Relaxed structures from a DFT study of Ni substituting for Al at the Σ5 (210)[001] symmetric tilt grain boundary in CsCl-type NiAl

They can include metastable forms and reference structures, such as a clean host or a free molecule. Learned potentials proposed many of the starting structures, and made any amorphous part.

A periodic cell (Al87Ni89), relaxed in r2SCAN with the first 24 atoms held:
176
Lattice="5.7275 6.4036 0 -5.7275 6.4036 0 0 0 28.8485" pbc="T T T"
Al -2.148 4.396 0.746
Al 0.716 4.396 0.746
Al 3.58 4.396 0.746
Al 0.716 10.8 0.746
Ni -3.58 6.177 1.605
Ni -0.716 6.177 1.605
Ni 2.148 6.177 1.605
Ni 5.012 6.177 1.605
Al 0.716 1.721 1.888
Al -2.148 8.125 1.888
Al 0.716 8.125 1.888
Al 3.58 8.125 1.888
Ni -2.148 4.043 27.233
Ni 0.716 4.044 27.233
Ni 3.58 4.043 27.233
Ni 0.716 10.447 27.233
Al -0.716 2.226 28.099
Al -3.58 8.63 28.099
Al -0.716 8.63 28.099
Al 2.148 8.63 28.099
Ni -5.012 6.721 28.502
Ni -2.148 6.721 28.502
Ni 0.716 6.721 28.502
Ni 3.58 6.721 28.502
Ni -0.716 3.615 2.639
Ni 2.148 3.615 2.64
Ni -0.715 10.019 2.639
Ni 2.149 10.019 2.64
Al -2.147 5.543 3.393
Al 0.715 5.543 3.393
Al 3.579 5.543 3.392
Al 0.717 11.946 3.392
Ni -0.716 1.118 3.926
Ni -3.579 7.523 3.926
Ni -0.716 7.523 3.926
Ni 2.147 7.523 3.926
Al -2.147 2.997 4.583
Al 0.715 2.997 4.583
Al -2.147 9.402 4.583
Al 0.715 9.402 4.583
Ni -3.578 4.896 5.271
Ni -0.716 4.896 5.275
Ni 2.146 4.896 5.271
Ni -0.716 11.303 5.27
Al -5.011 6.84 5.878
Al -2.147 6.839 5.88
Al 0.714 6.839 5.88
Al 3.578 6.84 5.879
Ni -0.716 2.343 6.495
Ni -3.578 8.747 6.491
Ni -0.716 8.749 6.495
Ni 2.146 8.747 6.491
Al -2.149 4.276 7.186
Al 0.716 4.276 7.186
Al 3.579 4.28 7.181
Al 0.715 10.684 7.181
Ni -3.579 6.215 7.821
Ni -0.717 6.213 7.826
Ni 2.145 6.215 7.821
Ni 5.011 6.222 7.82
Al 0.719 1.74 8.441
Al -2.146 8.139 8.439
Al 0.712 8.139 8.44
Al 3.575 8.143 8.441
Ni -0.717 3.673 9.114
Ni 2.155 3.672 9.106
Ni -0.718 10.079 9.1
Ni 2.138 10.076 9.106
Al -2.156 5.57 9.759
Al 0.721 5.57 9.759
Al 3.581 5.581 9.75
Al 0.712 11.984 9.75
Ni -0.717 1.106 10.366
Ni -3.569 7.5 10.374
Ni -0.718 7.481 10.373
Ni 2.134 7.5 10.374
Al -2.162 3.024 10.993
Al 0.727 3.024 10.993
Al -2.137 9.42 10.99
Al 0.702 9.42 10.99
Ni -3.614 4.902 11.717
Ni -0.718 4.9 11.703
Ni 2.178 4.902 11.716
Ni -0.718 11.309 11.705
Al -2.154 6.842 12.315
Al 0.719 6.841 12.315
Al -5.003 6.874 12.28
Al 3.567 6.873 12.28
Ni -0.718 2.377 12.823
Ni -3.554 8.785 12.84
Ni -0.717 8.755 12.831
Ni 2.119 8.784 12.84
Al -2.162 4.2 13.698
Al 0.726 4.201 13.698
Al 3.622 4.193 13.775
Al 0.67 10.596 13.777
Ni 5.01 6.197 14.027
Ni -3.615 6.108 14.087
Ni -0.718 6.112 14.088
Ni 2.18 6.109 14.088
Al -0.72 2.049 15.182
Al -3.612 8.382 15.193
Al 2.173 8.381 15.193
Al -0.719 8.454 15.222
Ni -5.108 6.599 16.021
Ni -2.169 6.608 16.023
Ni 0.73 6.607 16.024
Ni 3.671 6.598 16.022
Ni -0.721 10.903 15.987
Al -3.672 4.666 16.301
Al -0.719 4.687 16.315
Al 2.234 4.666 16.302
Ni -2.148 2.802 17.068
Ni 0.709 2.802 17.068
Ni -2.193 9.138 17.098
Ni 0.754 9.138 17.098
Al -0.719 0.875 17.832
Al -3.615 7.244 17.795
Al -0.719 7.238 17.8
Al 2.177 7.245 17.795
Ni -2.182 5.276 18.333
Ni 0.746 5.276 18.333
Ni 3.632 5.264 18.305
Ni 0.656 11.667 18.304
Al -0.719 3.418 19.006
Al 2.154 3.402 19.005
Al -0.719 9.786 18.963
Al 2.135 9.806 19.005
Ni 0.71 1.511 19.695
Ni -2.161 7.886 19.672
Ni 0.724 7.886 19.673
Ni 3.58 7.914 19.695
Al -3.606 5.955 20.273
Al -0.718 5.956 20.279
Al 2.17 5.955 20.273
Al 5.009 5.962 20.29
Ni 3.594 4.048 20.908
Ni -2.162 4.065 20.906
Ni 0.725 4.065 20.906
Ni 0.697 10.452 20.907
Al -0.718 2.135 21.597
Al -3.579 8.528 21.591
Al -0.718 8.517 21.58
Al 2.144 8.528 21.591
Ni -5.016 6.594 22.226
Ni -2.155 6.588 22.214
Ni 0.72 6.588 22.214
Ni 3.58 6.595 22.227
Al -3.587 4.673 22.85
Al -0.717 4.674 22.849
Al 2.152 4.673 22.85
Al -0.717 11.077 22.855
Ni -2.152 2.74 23.513
Ni 0.718 2.74 23.513
Ni -2.145 9.138 23.505
Ni 0.711 9.138 23.505
Al -0.717 0.836 24.157
Al -3.579 7.236 24.155
Al -0.717 7.232 24.15
Al 2.145 7.236 24.155
Ni -2.149 5.321 24.79
Ni 0.716 5.321 24.79
Ni 3.579 5.325 24.791
Ni 0.715 11.728 24.791
Al -0.716 3.394 25.392
Al 2.151 3.393 25.391
Al -0.716 9.796 25.391
Al 2.144 9.797 25.391
Ni 0.717 1.506 26.103
Ni -2.146 7.907 26.1
Ni 0.714 7.907 26.101
Ni 3.578 7.909 26.103
Al -3.579 5.967 26.724
Al -0.716 5.967 26.724
Al 2.147 5.967 26.724
Al 5.012 5.968 26.725

A slab (Al87Ni89, net moment 0.5 μB), relaxed in r2SCAN with the first 24 atoms held:
176
Lattice="5.7275 6.4036 0 -5.7275 6.4036 0 0 0 40.62" pbc="T T F"
Ni -2.148 4.039 18.481
Ni 0.717 4.04 18.481
Ni 3.581 4.039 18.481
Ni 0.717 10.443 18.481
Al -0.716 2.218 19.343
Al -3.579 8.622 19.343
Al -0.715 8.622 19.343
Al 2.149 8.622 19.343
Ni -5.011 6.712 19.749
Ni -2.147 6.712 19.749
Ni 0.717 6.712 19.749
Ni 3.58 6.712 19.749
Al -2.148 4.391 20.841
Al 0.717 4.391 20.841
Al 3.581 4.391 20.841
Al 0.717 10.795 20.841
Ni -3.579 6.17 21.699
Ni -0.716 6.17 21.699
Ni 2.149 6.17 21.699
Ni 5.013 6.17 21.699
Al 0.717 1.718 21.979
Al -2.147 8.121 21.979
Al 0.717 8.121 21.979
Al 3.58 8.121 21.979
Al -0.717 1.952 6.495
Al -3.619 8.335 6.509
Al 2.183 8.336 6.509
Al -0.718 8.285 6.683
Ni -5.04 6.583 7.228
Ni 3.604 6.583 7.227
Ni -2.222 6.594 7.269
Ni 0.788 6.594 7.268
Al -3.588 4.677 7.621
Al 2.152 4.677 7.62
Al -0.718 11.061 7.64
Al -0.717 4.748 7.664
Ni -2.11 2.81 8.306
Ni 0.676 2.809 8.307
Ni -2.228 9.202 8.297
Ni 0.792 9.202 8.296
Al -0.718 0.836 9.061
Al -3.588 7.248 9.074
Al 2.153 7.249 9.074
Ni -0.718 7.279 9.065
Ni -2.154 5.31 9.615
Ni 0.719 5.312 9.615
Ni 3.592 5.263 9.634
Ni 0.7 11.665 9.634
Al -0.717 9.699 10.207
Al -0.717 3.394 10.271
Al 2.116 3.396 10.265
Al 2.176 9.798 10.265
Ni 0.699 1.466 10.968
Ni -2.19 7.883 10.957
Ni 0.755 7.881 10.957
Ni 3.595 7.869 10.967
Al -0.718 5.987 11.502
Al -3.591 5.939 11.563
Al 2.157 5.939 11.563
Al 5.011 5.928 11.561
Ni -2.136 4.052 12.182
Ni 0.702 4.052 12.184
Ni -2.138 10.413 12.16
Ni 0.704 10.414 12.16
Al -3.586 8.51 12.85
Al -0.716 8.5 12.844
Al 2.153 8.511 12.849
Al -0.717 2.112 12.861
Ni -5.016 6.574 13.5
Ni -2.146 6.571 13.488
Ni 0.714 6.571 13.488
Ni 3.584 6.574 13.5
Al -3.584 4.656 14.105
Al -0.716 4.664 14.112
Al 2.152 4.657 14.106
Al -0.716 11.055 14.106
Ni -2.15 2.733 14.767
Ni 0.719 2.733 14.767
Ni -2.148 9.128 14.76
Ni 0.717 9.128 14.759
Al -0.716 0.83 15.419
Al -3.579 7.23 15.414
Al -0.715 7.229 15.413
Al 2.147 7.23 15.414
Ni -2.15 5.316 16.038
Ni 0.719 5.316 16.038
Ni 3.582 5.318 16.036
Ni 0.715 11.722 16.035
Al -0.715 3.388 16.646
Al 2.151 3.388 16.645
Al -0.715 9.79 16.642
Al 2.146 9.791 16.644
Ni 0.719 1.502 17.355
Ni -2.146 7.903 17.353
Ni 0.716 7.903 17.354
Ni 3.579 7.905 17.355
Al -3.579 5.962 17.974
Al -0.715 5.961 17.974
Al 2.149 5.962 17.973
Al 5.012 5.963 17.974
Ni -0.715 3.609 22.73
Ni 2.149 3.609 22.73
Ni -0.715 10.013 22.73
Ni 2.149 10.013 22.73
Al -2.147 5.535 23.484
Al 0.717 5.535 23.483
Al 3.581 5.535 23.484
Al 0.717 11.938 23.484
Ni -0.716 1.115 24.012
Ni -3.58 7.518 24.012
Ni -0.716 7.518 24.011
Ni 2.148 7.518 24.012
Al -2.148 2.99 24.673
Al 0.716 2.99 24.673
Al -2.147 9.393 24.673
Al 0.716 9.393 24.673
Ni -3.58 4.888 25.365
Ni -0.716 4.888 25.364
Ni 2.148 4.888 25.365
Ni -0.716 11.292 25.365
Al -5.012 6.831 25.957
Al -2.148 6.831 25.957
Al 0.715 6.831 25.957
Al 3.579 6.831 25.957
Ni -0.717 2.334 26.587
Ni -3.58 8.737 26.586
Ni -0.716 8.737 26.587
Ni 2.147 8.737 26.587
Al -2.149 4.257 27.269
Al 0.715 4.256 27.269
Al 3.579 4.256 27.27
Al 0.715 10.66 27.27
Ni -3.581 6.194 27.888
Ni -0.717 6.194 27.889
Ni 2.146 6.194 27.888
Ni 5.01 6.194 27.888
Al 0.715 1.71 28.522
Al -2.149 8.113 28.522
Al 0.715 8.113 28.522
Al 3.578 8.113 28.522
Ni -0.718 3.619 29.192
Ni 2.146 3.619 29.192
Ni -0.718 10.023 29.192
Ni 2.146 10.023 29.192
Al -2.15 5.547 29.806
Al 0.714 5.547 29.806
Al 3.578 5.547 29.806
Al 0.714 11.951 29.806
Ni -0.718 1.061 30.435
Ni -3.582 7.465 30.435
Ni -0.718 7.465 30.435
Ni 2.146 7.465 30.435
Al -2.15 2.988 31.122
Al 0.713 2.988 31.121
Al -2.151 9.391 31.122
Al 0.713 9.391 31.122
Ni -3.583 4.914 31.704
Ni -0.719 4.914 31.704
Ni 2.145 4.914 31.704
Ni -0.719 11.318 31.704
Al -5.014 6.876 32.378
Al -2.15 6.876 32.378
Al 0.713 6.876 32.378
Al 3.577 6.876 32.378
Ni -0.718 2.388 32.995
Ni -3.582 8.792 32.995
Ni -0.719 8.792 32.995
Ni 2.145 8.792 32.995
Al -2.15 4.275 33.717
Al 0.713 4.275 33.717
Al 3.577 4.275 33.717
Al 0.713 10.678 33.717
Ni -3.582 6.187 34.12
Ni -0.719 6.187 34.12
Ni 2.145 6.187 34.12
Ni 5.009 6.187 34.12

A slab (Al87Ni89, net moment 0.5 μB), relaxed in r2SCAN with the first 24 atoms held:
176
Lattice="5.7275 6.4036 0 -5.7275 6.4036 0 0 0 40.62" pbc="T T F"
Ni -2.148 4.039 18.481
Ni 0.717 4.04 18.481
Ni 3.581 4.039 18.481
Ni 0.717 10.443 18.481
Al -0.716 2.218 19.343
Al -3.579 8.622 19.343
Al -0.715 8.622 19.343
Al 2.149 8.622 19.343
Ni -5.011 6.712 19.749
Ni -2.147 6.712 19.749
Ni 0.717 6.712 19.749
Ni 3.58 6.712 19.749
Al -2.148 4.391 20.841
Al 0.717 4.391 20.841
Al 3.581 4.391 20.841
Al 0.717 10.795 20.841
Ni -3.579 6.17 21.699
Ni -0.716 6.17 21.699
Ni 2.149 6.17 21.699
Ni 5.013 6.17 21.699
Al 0.717 1.718 21.979
Al -2.147 8.121 21.979
Al 0.717 8.121 21.979
Al 3.58 8.121 21.979
Al -0.719 1.949 6.527
Al -3.368 8.354 6.529
Al 1.928 8.354 6.529
Ni -0.719 8.47 6.63
Ni -2.066 6.528 7.223
Ni 0.628 6.526 7.222
Ni -4.96 6.641 7.191
Ni 3.521 6.64 7.191
Al -0.719 11.084 7.55
Al -0.72 4.596 7.616
Al -3.584 4.7 7.632
Al 2.146 4.698 7.631
Ni -2.215 2.758 8.271
Ni 0.775 2.758 8.272
Ni -2.145 9.261 8.411
Ni 0.708 9.261 8.411
Al -0.719 0.831 9.016
Al -3.554 7.231 9.04
Al 2.116 7.231 9.04
Al -0.718 7.294 9.011
Ni -2.123 5.282 9.62
Ni 0.687 5.281 9.619
Ni 3.581 5.31 9.621
Ni 0.71 11.714 9.621
Al -0.719 3.357 10.229
Al 2.133 3.395 10.272
Al -0.718 9.826 10.309
Al 2.158 9.799 10.272
Ni 0.714 1.452 10.93
Ni -2.142 7.894 10.933
Ni 0.706 7.894 10.933
Ni 3.577 7.855 10.93
Al -3.57 5.946 11.553
Al 2.134 5.946 11.553
Al 5.01 5.947 11.563
Al -0.718 5.955 11.551
Ni -2.136 4.027 12.165
Ni 0.701 4.028 12.165
Ni 3.566 4.036 12.206
Ni 0.727 10.44 12.205
Al -0.717 2.095 12.839
Al -3.586 8.506 12.842
Al 2.152 8.506 12.842
Al -0.717 8.512 12.851
Ni -5.006 6.567 13.496
Ni -2.145 6.582 13.492
Ni 0.712 6.582 13.492
Ni 3.572 6.567 13.496
Al -3.566 4.657 14.114
Al -0.717 4.658 14.108
Al 2.132 4.658 14.114
Al -0.717 11.062 14.119
Ni -2.143 2.722 14.759
Ni 0.711 2.722 14.758
Ni -2.154 9.132 14.763
Ni 0.722 9.132 14.762
Al -0.716 0.823 15.415
Al -3.58 7.229 15.415
Al -0.716 7.232 15.414
Al 2.148 7.229 15.415
Ni -2.143 5.318 16.045
Ni 0.712 5.318 16.045
Ni 3.576 5.315 16.04
Ni 0.72 11.719 16.04
Al -0.715 3.385 16.643
Al 2.144 3.386 16.644
Al -0.715 9.79 16.643
Al 2.152 9.789 16.644
Ni 0.715 1.5 17.355
Ni -2.148 7.906 17.351
Ni 0.717 7.905 17.352
Ni 3.581 7.903 17.355
Al -3.579 5.962 17.975
Al -0.716 5.963 17.977
Al 2.148 5.962 17.975
Al 5.012 5.961 17.974
Ni -0.715 3.609 22.73
Ni 2.149 3.609 22.73
Ni -0.714 10.013 22.73
Ni 2.149 10.013 22.73
Al -2.147 5.535 23.484
Al 0.717 5.535 23.484
Al 3.581 5.535 23.484
Al 0.717 11.938 23.484
Ni -0.716 1.115 24.012
Ni -3.579 7.518 24.012
Ni -0.716 7.518 24.012
Ni 2.148 7.518 24.012
Al -2.148 2.99 24.673
Al 0.716 2.99 24.673
Al -2.147 9.394 24.673
Al 0.716 9.394 24.673
Ni -3.58 4.888 25.365
Ni -0.716 4.888 25.364
Ni 2.148 4.888 25.365
Ni -0.716 11.292 25.365
Al -5.012 6.832 25.957
Al -2.148 6.832 25.957
Al 0.715 6.832 25.957
Al 3.579 6.832 25.957
Ni -0.716 2.334 26.587
Ni -3.58 8.738 26.586
Ni -0.716 8.738 26.586
Ni 2.147 8.738 26.587
Al -2.149 4.257 27.269
Al 0.715 4.257 27.269
Al 3.579 4.257 27.27
Al 0.715 10.661 27.27
Ni -3.581 6.195 27.888
Ni -0.717 6.195 27.888
Ni 2.147 6.195 27.888
Ni 5.01 6.195 27.889
Al 0.715 1.71 28.522
Al -2.149 8.114 28.522
Al 0.715 8.114 28.522
Al 3.578 8.114 28.522
Ni -0.718 3.62 29.192
Ni 2.146 3.62 29.192
Ni -0.718 10.024 29.192
Ni 2.146 10.024 29.192
Al -2.15 5.548 29.806
Al 0.714 5.548 29.806
Al 3.578 5.548 29.806
Al 0.714 11.952 29.806
Ni -0.718 1.062 30.435
Ni -3.582 7.466 30.435
Ni -0.718 7.466 30.435
Ni 2.146 7.466 30.435
Al -2.15 2.989 31.122
Al 0.713 2.989 31.122
Al -2.15 9.393 31.122
Al 0.713 9.393 31.122
Ni -3.583 4.916 31.705
Ni -0.719 4.916 31.705
Ni 2.145 4.916 31.705
Ni -0.719 11.319 31.705
Al -5.014 6.877 32.378
Al -2.15 6.877 32.378
Al 0.713 6.877 32.378
Al 3.577 6.877 32.378
Ni -0.719 2.39 32.995
Ni -3.582 8.793 32.995
Ni -0.718 8.793 32.995
Ni 2.145 8.793 32.995
Al -2.15 4.276 33.717
Al 0.713 4.276 33.717
Al 3.577 4.276 33.717
Al 0.713 10.68 33.717
Ni -3.582 6.189 34.12
Ni -0.719 6.189 34.12
Ni 2.145 6.189 34.12
Ni 5.009 6.189 34.12

A slab (Al87Ni89, net moment 0.5 μB), relaxed in r2SCAN with the first 24 atoms held:
176
Lattice="5.7275 6.4036 0 -5.7275 6.4036 0 0 0 40.62" pbc="T T F"
Ni -2.148 4.039 18.481
Ni 0.717 4.04 18.481
Ni 3.581 4.039 18.481
Ni 0.717 10.443 18.481
Al -0.716 2.218 19.343
Al -3.579 8.622 19.343
Al -0.715 8.622 19.343
Al 2.149 8.622 19.343
Ni -5.011 6.712 19.749
Ni -2.147 6.712 19.749
Ni 0.717 6.712 19.749
Ni 3.58 6.712 19.749
Al -2.148 4.391 20.841
Al 0.717 4.391 20.841
Al 3.581 4.391 20.841
Al 0.717 10.795 20.841
Ni -3.579 6.17 21.699
Ni -0.716 6.17 21.699
Ni 2.149 6.17 21.699
Ni 5.013 6.17 21.699
Al 0.717 1.718 21.979
Al -2.147 8.121 21.979
Al 0.717 8.121 21.979
Al 3.58 8.121 21.979
Al -0.719 1.982 6.492
Al -3.666 8.331 6.524
Al 2.23 8.331 6.525
Al -0.719 8.603 6.66
Ni -5.102 6.553 7.203
Ni 3.665 6.551 7.204
Ni -2.138 6.676 7.214
Ni 0.701 6.676 7.215
Al -3.622 4.716 7.617
Al 2.185 4.714 7.617
Al -0.719 4.753 7.59
Ni -0.718 10.933 7.693
Ni -2.1 2.858 8.311
Ni 0.661 2.858 8.309
Ni -2.325 9.169 8.362
Ni 0.889 9.169 8.363
Al -3.635 7.234 9.036
Al 2.199 7.234 9.037
Al -0.719 7.278 9.045
Al -0.718 0.832 9.05
Ni -2.148 5.323 9.617
Ni 0.713 5.323 9.618
Ni 3.581 5.283 9.624
Ni 0.71 11.686 9.623
Al -0.719 9.79 10.174
Al -0.718 3.405 10.274
Al 2.107 3.398 10.284
Al 2.185 9.803 10.285
Ni -2.168 7.885 10.921
Ni 0.732 7.885 10.922
Ni 0.691 1.469 10.964
Ni 3.601 7.872 10.965
Al -3.591 5.947 11.551
Al 2.156 5.947 11.55
Al 5.01 5.936 11.561
Al -0.718 5.964 11.553
Ni -2.141 4.043 12.196
Ni 0.707 4.044 12.196
Ni 3.59 4.018 12.16
Ni 0.703 10.421 12.16
Al -3.582 8.51 12.846
Al -0.717 8.502 12.827
Al 2.149 8.509 12.846
Al -0.716 2.112 12.864
Ni -5.015 6.578 13.497
Ni -2.154 6.575 13.488
Ni 0.721 6.575 13.488
Ni 3.582 6.579 13.498
Al -3.588 4.659 14.107
Al -0.717 4.667 14.121
Al 2.155 4.659 14.107
Al -0.716 11.058 14.105
Ni -2.153 2.735 14.768
Ni 0.721 2.735 14.769
Ni -2.144 9.129 14.751
Ni 0.713 9.128 14.75
Al -0.716 0.831 15.417
Al -3.578 7.232 15.415
Al -0.716 7.229 15.41
Al 2.147 7.232 15.415
Ni -2.152 5.317 16.043
Ni 0.721 5.317 16.043
Ni 3.583 5.32 16.036
Ni 0.714 11.724 16.036
Al -0.715 3.39 16.646
Al 2.154 3.388 16.643
Al -0.715 9.79 16.64
Al 2.142 9.791 16.643
Ni 0.718 1.504 17.353
Ni -2.145 7.903 17.353
Ni 0.715 7.903 17.353
Ni 3.579 7.907 17.353
Al -3.58 5.962 17.974
Al -0.715 5.962 17.974
Al 2.15 5.962 17.974
Al 5.012 5.963 17.974
Ni -0.715 3.609 22.73
Ni 2.149 3.61 22.73
Ni -0.715 10.013 22.73
Ni 2.149 10.013 22.73
Al -2.147 5.535 23.484
Al 0.717 5.535 23.484
Al 3.581 5.535 23.484
Al 0.717 11.938 23.484
Ni -0.716 1.115 24.011
Ni -3.579 7.518 24.012
Ni -0.716 7.518 24.012
Ni 2.148 7.518 24.012
Al -2.148 2.99 24.673
Al 0.716 2.99 24.673
Al -2.147 9.394 24.673
Al 0.716 9.394 24.673
Ni -3.58 4.888 25.365
Ni -0.716 4.888 25.365
Ni 2.147 4.888 25.365
Ni -0.716 11.292 25.365
Al -5.012 6.832 25.957
Al -2.148 6.832 25.957
Al 0.715 6.832 25.957
Al 3.579 6.832 25.957
Ni -0.716 2.334 26.586
Ni -3.58 8.738 26.587
Ni -0.716 8.738 26.587
Ni 2.147 8.738 26.587
Al -2.149 4.257 27.27
Al 0.715 4.257 27.27
Al 3.579 4.257 27.27
Al 0.715 10.66 27.27
Ni -3.581 6.195 27.888
Ni -0.717 6.195 27.889
Ni 2.147 6.195 27.888
Ni 5.01 6.195 27.889
Al 0.715 1.71 28.522
Al -2.149 8.114 28.522
Al 0.715 8.114 28.522
Al 3.578 8.114 28.522
Ni -0.718 3.62 29.192
Ni 2.146 3.62 29.192
Ni -0.718 10.024 29.192
Ni 2.146 10.024 29.192
Al -2.15 5.548 29.806
Al 0.714 5.548 29.806
Al 3.578 5.548 29.806
Al 0.714 11.952 29.806
Ni -0.718 1.062 30.435
Ni -3.582 7.466 30.435
Ni -0.718 7.466 30.435
Ni 2.146 7.466 30.435
Al -2.15 2.989 31.122
Al 0.713 2.989 31.122
Al -2.15 9.393 31.122
Al 0.713 9.393 31.122
Ni -3.583 4.915 31.705
Ni -0.719 4.915 31.705
Ni 2.145 4.915 31.705
Ni -0.719 11.319 31.705
Al -5.014 6.877 32.378
Al -2.151 6.877 32.378
Al 0.713 6.877 32.378
Al 3.577 6.877 32.378
Ni -0.719 2.39 32.995
Ni -3.582 8.793 32.995
Ni -0.719 8.793 32.995
Ni 2.145 8.793 32.995
Al -2.15 4.276 33.717
Al 0.713 4.276 33.717
Al 3.577 4.276 33.717
Al 0.713 10.679 33.717
Ni -3.583 6.189 34.12
Ni -0.719 6.189 34.12
Ni 2.145 6.189 34.12
Ni 5.009 6.189 34.12

A slab (Al87Ni89, net moment 1.5 μB), relaxed in r2SCAN with the first 24 atoms held:
176
Lattice="5.7275 6.4036 0 -5.7275 6.4036 0 0 0 40.62" pbc="T T F"
Ni -2.148 4.039 18.481
Ni 0.717 4.04 18.481
Ni 3.581 4.039 18.481
Ni 0.717 10.443 18.481
Al -0.716 2.218 19.343
Al -3.579 8.622 19.343
Al -0.715 8.622 19.343
Al 2.149 8.622 19.343
Ni -5.011 6.712 19.749
Ni -2.147 6.712 19.749
Ni 0.717 6.712 19.749
Ni 3.58 6.712 19.749
Al -2.148 4.391 20.841
Al 0.717 4.391 20.841
Al 3.581 4.391 20.841
Al 0.717 10.795 20.841
Ni -3.579 6.17 21.699
Ni -0.716 6.17 21.699
Ni 2.149 6.17 21.699
Ni 5.013 6.17 21.699
Al 0.717 1.718 21.979
Al -2.147 8.121 21.979
Al 0.717 8.121 21.979
Al 3.58 8.121 21.979
Al -0.721 1.966 6.499
Al -3.585 8.37 6.499
Al -0.722 8.37 6.499
Al 2.142 8.37 6.5
Ni -5.017 6.618 7.209
Ni -2.153 6.618 7.209
Ni 0.71 6.618 7.209
Ni 3.574 6.618 7.209
Al -3.585 4.709 7.62
Al -0.721 4.709 7.62
Al 2.142 4.709 7.62
Al -0.721 11.112 7.62
Ni -2.153 2.816 8.291
Ni 0.711 2.816 8.291
Ni -2.154 9.219 8.291
Ni 0.71 9.219 8.291
Al -0.72 0.849 9.042
Al -3.584 7.252 9.042
Al -0.721 7.252 9.042
Al 2.143 7.252 9.042
Ni -2.152 5.291 9.627
Ni 0.712 5.292 9.627
Ni 3.576 5.292 9.627
Ni 0.712 11.695 9.627
Al -0.719 3.386 10.252
Al 2.144 3.386 10.253
Al -0.72 9.79 10.252
Al 2.144 9.79 10.252
Ni 0.712 1.476 10.948
Ni -2.151 7.879 10.948
Ni 0.712 7.879 10.948
Ni 3.576 7.879 10.948
Al -3.582 5.948 11.554
Al -0.719 5.948 11.554
Al 2.145 5.948 11.554
Al 5.009 5.948 11.554
Ni -2.15 4.03 12.176
Ni 0.714 4.03 12.176
Ni 3.578 4.03 12.176
Ni 0.714 10.433 12.176
Al -0.718 2.106 12.847
Al -3.582 8.509 12.848
Al -0.718 8.509 12.847
Al 2.146 8.509 12.847
Ni -5.013 6.575 13.492
Ni -2.149 6.575 13.492
Ni 0.715 6.575 13.492
Ni 3.579 6.575 13.492
Al -3.581 4.659 14.109
Al -0.717 4.659 14.109
Al 2.147 4.659 14.109
Al -0.717 11.062 14.109
Ni -2.148 2.73 14.76
Ni 0.715 2.73 14.76
Ni -2.148 9.133 14.76
Ni 0.715 9.133 14.76
Al -0.716 0.828 15.415
Al -3.58 7.232 15.415
Al -0.716 7.232 15.414
Al 2.147 7.232 15.414
Ni -2.148 5.319 16.037
Ni 0.716 5.319 16.038
Ni 3.58 5.319 16.038
Ni 0.716 11.722 16.038
Al -0.716 3.388 16.643
Al 2.148 3.388 16.643
Al -0.715 9.791 16.643
Al 2.148 9.791 16.643
Ni 0.716 1.502 17.354
Ni -2.148 7.905 17.354
Ni 0.716 7.905 17.354
Ni 3.58 7.905 17.354
Al -3.579 5.962 17.973
Al -0.716 5.962 17.973
Al 2.148 5.962 17.973
Al 5.012 5.962 17.974
Ni -0.715 3.609 22.73
Ni 2.149 3.611 22.73
Ni -0.714 10.014 22.73
Ni 2.15 10.012 22.73
Al -2.147 5.535 23.485
Al 0.715 5.535 23.485
Al 3.581 5.535 23.485
Al 0.718 11.939 23.485
Ni -0.715 1.116 24.011
Ni -3.579 7.52 24.011
Ni -0.717 7.52 24.011
Ni 2.147 7.519 24.011
Al -2.147 2.99 24.674
Al 0.717 2.992 24.672
Al -2.148 9.396 24.672
Al 0.715 9.395 24.672
Ni -3.579 4.887 25.369
Ni -0.717 4.887 25.369
Ni 2.146 4.891 25.366
Ni -0.714 11.294 25.366
Al -5.008 6.833 25.956
Al -2.149 6.832 25.958
Al 0.711 6.833 25.956
Al 3.579 6.834 25.955
Ni -0.713 2.335 26.586
Ni -3.579 8.74 26.585
Ni -0.719 8.74 26.585
Ni 2.144 8.738 26.585
Al -2.149 4.253 27.274
Al 0.717 4.256 27.275
Al 3.579 4.259 27.269
Al 0.713 10.659 27.275
Ni -3.578 6.19 27.892
Ni -0.721 6.19 27.891
Ni 2.142 6.2 27.879
Ni 5.015 6.2 27.88
Al 0.722 1.711 28.521
Al -2.15 8.115 28.52
Al 0.707 8.115 28.521
Al 3.578 8.118 28.516
Ni -0.713 3.615 29.2
Ni 2.156 3.623 29.204
Ni -0.729 10.026 29.204
Ni 2.142 10.019 29.2
Al -2.15 5.537 29.82
Al 0.714 5.549 29.807
Al 3.577 5.559 29.787
Al 0.714 11.952 29.808
Ni -0.719 1.071 30.424
Ni -3.568 7.462 30.428
Ni -0.731 7.463 30.428
Ni 2.146 7.474 30.424
Al -2.15 2.988 31.132
Al 0.727 2.985 31.124
Al 0.7 9.389 31.124
Al -2.15 9.406 31.158
Ni -3.596 4.898 31.722
Ni -0.704 4.898 31.721
Ni 2.148 4.941 31.689
Ni -0.722 11.344 31.69
Al -2.15 6.845 32.389
Al -5.005 6.885 32.358
Al 0.704 6.885 32.358
Al 3.578 6.879 32.364
Ni -0.697 2.395 33.004
Ni -3.566 8.756 32.997
Ni -0.735 8.757 32.997
Ni 2.125 8.798 33.005
Ni 3.576 4.336 33.558
Al -2.15 4.259 33.715
Al 0.82 4.26 33.709
Al 0.607 10.664 33.709
Ni -3.619 6.14 34.114
Ni -0.681 6.14 34.114
Ni 2.132 6.238 34.086
Ni 5.023 6.239 34.086
